Relaxed structures from a DFT study of Se on Mo's site in free-standing monolayer 2H-MoSe2

They can include metastable forms and reference structures, such as a clean host or a free molecule. Learned potentials proposed many of the starting structures, and made any amorphous part.

A slab (Mo35Se73), relaxed in rev-vdW-DF2:
108
Lattice="19.8217 0 0 -9.9108 17.1661 0 0 0 19" pbc="T T F"
Se 3.311 1.912 7.834
Se 6.619 1.912 7.827
Se 9.916 1.91 7.827
Se 13.209 1.907 7.825
Se 16.515 1.9 7.84
Se -0.047 2.119 7.769
Se -1.669 4.846 7.817
Se 1.669 4.831 7.814
Se 4.965 4.776 7.827
Se 8.265 4.772 7.825
Se 11.564 4.771 7.826
Se 14.862 4.772 7.83
Se -3.309 7.649 7.82
Se 3.309 7.647 7.822
Se 6.612 7.632 7.827
Se 9.913 7.629 7.826
Se 13.214 7.629 7.825
Se 0.002 7.657 7.823
Se -4.941 10.476 7.82
Se -1.647 10.493 7.822
Se 1.65 10.495 7.822
Se 4.944 10.483 7.82
Se 8.255 10.486 7.825
Se 11.564 10.485 7.829
Se -6.549 13.299 7.817
Se -3.278 13.339 7.823
Se 0.003 13.347 7.822
Se 3.289 13.343 7.822
Se 6.57 13.317 7.82
Se 9.903 13.352 7.839
Se -8.1 16.067 7.77
Se -4.893 16.196 7.814
Se -1.634 16.209 7.822
Se 1.64 16.206 7.82
Se 4.907 16.198 7.82
Se 8.187 16.171 7.861
Mo 6.636 -0.001 9.499
Mo 9.913 -0.001 9.499
Se 0.677 0.391 9.5
Mo 4.969 2.869 9.499
Mo 8.266 2.865 9.499
Mo 11.563 2.865 9.499
Mo 14.859 2.859 9.499
Mo -1.706 2.965 9.5
Mo 1.658 2.963 9.499
Mo 3.317 5.748 9.499
Mo 6.615 5.726 9.499
Mo 9.914 5.724 9.499
Mo 13.212 5.726 9.499
Mo -3.316 5.76 9.499
Mo 0.007 5.761 9.499
Mo -4.954 8.584 9.499
Mo -1.654 8.595 9.499
Mo 1.655 8.596 9.499
Mo 4.956 8.585 9.499
Mo 8.263 8.582 9.499
Mo 11.565 8.58 9.499
Mo -6.581 11.415 9.499
Mo -3.295 11.436 9.499
Mo 0 11.444 9.499
Mo 3.296 11.439 9.499
Mo 6.586 11.417 9.499
Mo 9.905 11.438 9.499
Mo -8.197 14.206 9.499
Mo -4.918 14.292 9.499
Mo -1.639 14.302 9.499
Mo 1.644 14.301 9.499
Mo 4.927 14.289 9.499
Mo 8.2 14.282 9.498
Mo -6.516 17.121 9.499
Mo 6.558 17.126 9.498
Mo 3.27 17.162 9.499
Se 8.189 16.172 11.133
Se 3.311 1.912 11.164
Se 6.619 1.912 11.171
Se 9.916 1.91 11.171
Se 13.208 1.906 11.173
Se 16.515 1.899 11.158
Se -0.046 2.12 11.231
Se -1.669 4.846 11.182
Se 1.669 4.831 11.185
Se 4.966 4.776 11.171
Se 8.265 4.772 11.173
Se 11.563 4.771 11.172
Se 14.861 4.772 11.169
Se -3.309 7.649 11.179
Se 3.31 7.647 11.176
Se 6.612 7.632 11.171
Se 9.913 7.629 11.172
Se 13.214 7.629 11.173
Se 0.002 7.658 11.176
Se -4.941 10.476 11.179
Se -1.647 10.493 11.176
Se 1.65 10.496 11.176
Se 4.944 10.483 11.178
Se 8.255 10.486 11.172
Se 11.563 10.485 11.169
Se -6.549 13.298 11.182
Se -3.278 13.339 11.176
Se 0.004 13.347 11.176
Se 3.289 13.343 11.175
Se 6.571 13.317 11.177
Se 9.902 13.352 11.158
Se -8.098 16.066 11.23
Se -4.892 16.196 11.185
Se -1.634 16.209 11.176
Se 1.64 16.206 11.178
Se 4.908 16.198 11.177

A slab (Mo35Se73, charge -1, net moment 1 μB), relaxed in rev-vdW-DF2:
108
Lattice="19.8217 0 0 -9.9108 17.1661 0 0 0 19" pbc="T T F"
Se 3.3 1.906 7.838
Se 6.613 1.909 7.83
Se 9.915 1.908 7.83
Se 13.213 1.905 7.83
Se 16.519 1.892 7.847
Se -0.052 2.099 7.76
Se -1.664 4.844 7.808
Se 1.662 4.824 7.819
Se 4.96 4.773 7.829
Se 8.264 4.771 7.829
Se 11.567 4.77 7.83
Se 14.869 4.772 7.833
Se -3.305 7.649 7.824
Se 3.307 7.645 7.825
Se 6.61 7.632 7.83
Se 9.915 7.631 7.83
Se 13.218 7.631 7.829
Se 0.002 7.658 7.824
Se -4.94 10.48 7.824
Se -1.646 10.495 7.824
Se 1.649 10.496 7.825
Se 4.944 10.486 7.823
Se 8.256 10.489 7.83
Se 11.568 10.489 7.833
Se -6.551 13.304 7.809
Se -3.28 13.34 7.825
Se 0.003 13.347 7.825
Se 3.288 13.343 7.825
Se 6.575 13.326 7.823
Se 9.899 13.355 7.844
Se -8.121 16.073 7.761
Se -4.904 16.194 7.819
Se -1.637 16.208 7.825
Se 1.642 16.205 7.823
Se 4.916 16.196 7.822
Se 8.186 16.17 7.843
Se 0.643 0.373 9.5
Mo 4.962 2.865 9.5
Mo 8.263 2.863 9.501
Mo 11.563 2.863 9.501
Mo 14.862 2.862 9.501
Mo -1.703 2.979 9.501
Mo 1.648 2.953 9.5
Mo 3.313 5.747 9.5
Mo 6.611 5.724 9.501
Mo 9.915 5.724 9.501
Mo 13.217 5.726 9.501
Mo -3.305 5.759 9.501
Mo 0.003 5.762 9.501
Mo -4.95 8.587 9.501
Mo -1.652 8.598 9.501
Mo 1.654 8.597 9.501
Mo 4.954 8.585 9.501
Mo 8.261 8.582 9.501
Mo 11.568 8.582 9.501
Mo -6.576 11.424 9.501
Mo -3.292 11.437 9.501
Mo 0 11.445 9.501
Mo 3.294 11.439 9.501
Mo 6.583 11.423 9.501
Mo 9.91 11.438 9.501
Mo -8.188 14.201 9.501
Mo -4.921 14.288 9.501
Mo -1.64 14.301 9.501
Mo 1.642 14.299 9.501
Mo 4.926 14.288 9.501
Mo 8.206 14.273 9.501
Mo -6.531 17.117 9.5
Mo 6.553 17.13 9.501
Mo -3.279 17.162 9.501
Mo 0.001 17.163 9.501
Mo 3.274 17.156 9.501
Se 3.3 1.906 11.162
Se 6.613 1.91 11.171
Se 9.915 1.908 11.172
Se 13.213 1.905 11.173
Se 16.52 1.892 11.155
Se -0.051 2.099 11.24
Se -1.664 4.844 11.194
Se 1.662 4.823 11.182
Se 4.96 4.773 11.171
Se 8.264 4.771 11.173
Se 11.567 4.77 11.172
Se 14.869 4.772 11.17
Se -3.305 7.649 11.179
Se 3.307 7.645 11.177
Se 6.61 7.632 11.172
Se 9.915 7.631 11.172
Se 13.218 7.631 11.174
Se 0.002 7.657 11.177
Se -4.94 10.48 11.179
Se -1.646 10.494 11.179
Se 1.649 10.496 11.177
Se 4.944 10.485 11.179
Se 8.256 10.489 11.172
Se 11.567 10.489 11.17
Se -6.551 13.305 11.193
Se -3.28 13.34 11.178
Se 0.002 13.347 11.178
Se 3.288 13.342 11.177
Se 6.575 13.327 11.178
Se 9.899 13.356 11.157
Se -8.122 16.074 11.239
Se -4.904 16.195 11.182
Se -1.638 16.208 11.177
Se 1.641 16.205 11.179
Se 4.917 16.196 11.18
Se 8.188 16.17 11.157

A slab (Mo35Se73, charge -2), relaxed in rev-vdW-DF2:
108
Lattice="19.8217 0 0 -9.9108 17.1661 0 0 0 19" pbc="T T F"
Se 3.283 1.896 7.839
Se 6.604 1.904 7.831
Se 9.911 1.905 7.831
Se 13.215 1.902 7.831
Se 16.519 1.891 7.85
Se -0.064 2.078 7.761
Se -1.664 4.842 7.794
Se 1.652 4.815 7.822
Se 4.951 4.767 7.831
Se 8.259 4.768 7.83
Se 11.567 4.768 7.832
Se 14.872 4.772 7.833
Se -3.304 7.648 7.824
Se 3.302 7.643 7.826
Se 6.605 7.631 7.831
Se 9.913 7.632 7.832
Se 13.218 7.631 7.829
Se -0.001 7.654 7.825
Se -4.94 10.481 7.824
Se -1.647 10.494 7.823
Se 1.647 10.494 7.825
Se 4.944 10.489 7.825
Se 8.255 10.493 7.831
Se 11.569 10.492 7.833
Se -6.551 13.304 7.795
Se -3.284 13.338 7.825
Se 0 13.346 7.825
Se 3.287 13.342 7.825
Se 6.581 13.339 7.824
Se 9.899 13.357 7.848
Se -8.144 16.072 7.759
Se -4.917 16.19 7.822
Se -1.642 16.204 7.826
Se 1.644 16.203 7.825
Se 4.93 16.194 7.823
Se 8.19 16.172 7.821
Se 0.592 0.342 9.5
Mo 1.635 2.943 9.5
Mo 4.951 2.859 9.5
Mo 8.257 2.859 9.501
Mo 11.56 2.859 9.501
Mo 14.862 2.863 9.501
Mo -1.709 2.998 9.501
Mo 3.304 5.744 9.501
Mo 6.605 5.721 9.501
Mo 9.912 5.722 9.501
Mo 13.218 5.727 9.501
Mo -3.295 5.759 9.501
Mo -0.008 5.757 9.501
Mo -4.95 8.587 9.501
Mo -1.653 8.599 9.501
Mo 1.65 8.595 9.501
Mo 4.949 8.584 9.501
Mo 8.257 8.581 9.501
Mo 11.57 8.583 9.501
Mo -6.572 11.433 9.501
Mo -3.291 11.436 9.501
Mo -0.002 11.443 9.501
Mo 3.29 11.438 9.501
Mo 6.581 11.431 9.501
Mo 9.911 11.438 9.501
Mo -8.173 14.187 9.501
Mo -4.93 14.281 9.501
Mo -1.643 14.297 9.501
Mo 1.64 14.297 9.501
Mo 4.925 14.288 9.501
Mo 8.215 14.267 9.501
Mo -6.546 17.111 9.5
Mo 3.279 17.149 9.501
Mo 6.552 17.143 9.501
Mo -3.286 17.156 9.501
Mo -0.003 17.16 9.501
Se 3.283 1.896 11.161
Se 6.603 1.904 11.17
Se 9.911 1.905 11.171
Se 13.215 1.902 11.17
Se 16.519 1.892 11.152
Se -0.064 2.077 11.239
Se -1.664 4.842 11.208
Se 1.652 4.814 11.179
Se 4.951 4.767 11.17
Se 8.259 4.768 11.171
Se 11.567 4.768 11.169
Se 14.872 4.772 11.168
Se -3.304 7.648 11.177
Se 3.302 7.642 11.176
Se 6.605 7.63 11.17
Se 9.913 7.632 11.17
Se 13.218 7.631 11.173
Se -0.001 7.654 11.176
Se -4.94 10.481 11.177
Se -1.647 10.494 11.179
Se 1.647 10.494 11.177
Se 4.944 10.488 11.177
Se 8.255 10.493 11.17
Se 11.569 10.492 11.168
Se -6.551 13.304 11.207
Se -3.284 13.339 11.176
Se 0 13.346 11.177
Se 3.287 13.341 11.177
Se 6.581 13.339 11.178
Se 9.899 13.357 11.154
Se -8.144 16.072 11.241
Se -4.917 16.19 11.179
Se -1.642 16.204 11.176
Se 1.644 16.203 11.177
Se 4.93 16.194 11.179
Se 8.191 16.173 11.181
